Relaxed surfaces of MgAgBi (Pnma)

Miller indices refer to the conventional cell with roughly a = 7.7 Å, b = 4.4 Å, c = 8.3 Å. A slab's termination, or an adsorbate's site, needn't be the most stable one. Unless it was free, the lattice is the bulk crystal's, which may come from another functional.

A (101) slab (8 Ag, 8 Bi and 8 Mg atoms), relaxed in r2SCAN+rVV10:
24
Lattice="4.4511 0 0 0 11.2919 0 0 0 24.3985" pbc="T T F"
Bi 1.113 10.984 7.184
Mg 3.338 1.769 7.704
Bi 1.113 4.029 7.945
Ag 3.338 6.06 8.483
Mg 1.113 8.471 8.587
Ag 3.338 10.77 9.284
Ag 1.113 1.526 9.583
Ag 1.113 6.008 10.176
Mg 3.338 3.926 10.31
Bi 3.338 8.12 10.58
Mg 1.113 10.555 11.194
Bi 3.338 1.371 11.639
Bi 1.113 4.671 12.759
Mg 3.338 6.779 13.205
Bi 1.113 9.214 13.818
Mg 1.113 2.116 14.088
Ag 3.338 0.034 14.222
Ag 3.338 4.516 14.816
Ag 1.113 6.564 15.115
Mg 3.338 8.864 15.812
Ag 1.113 11.274 15.915
Bi 3.338 2.014 16.453
Mg 1.113 4.273 16.694
Bi 3.338 6.35 17.214

A (110) slab (12 Ag, 12 Bi and 12 Mg atoms), relaxed in r2SCAN+rVV10 with the first 14 atoms held:
36
Lattice="8.26 0 0 0 8.8934 0 0 0 25.5437" pbc="T T F"
Mg 1.94 3.188 10.607
Mg 6.07 6.81 11.083
Ag 0.627 6.612 11.198
Bi 3.388 5.839 11.645
Bi 4.872 0.826 11.972
Ag 7.633 0.053 12.419
Mg 2.19 8.749 12.533
Mg 6.32 3.477 13.01
Ag 3.503 3.279 13.125
Bi 0.742 2.506 13.572
Bi 7.518 6.387 13.899
Ag 4.757 5.614 14.346
Mg 1.94 5.416 14.46
Mg 6.07 0.145 14.937
Bi 5.171 8.072 7.463
Bi 3.34 3.4 7.569
Mg 5.449 5.203 8.11
Ag 1.123 4.882 8.249
Ag 7.52 6.955 8.698
Mg 2.794 6.969 8.824
Ag 3.582 0.98 9.205
Mg 6.365 1.144 9.333
Bi 0.84 0.273 9.699
Bi 7.42 4.123 10.093
Ag 4.64 3.371 10.346
Ag 0.51 8.855 15.198
Bi 3.29 8.104 15.45
Bi 4.97 3.059 15.845
Mg 2.235 2.189 16.211
Ag 7.712 2.353 16.338
Mg 6.924 5.257 16.72
Ag 3.39 5.271 16.845
Ag 5.253 7.344 17.295
Mg 1.319 7.023 17.434
Bi 7.47 8.827 17.975
Bi 1.041 4.154 18.081
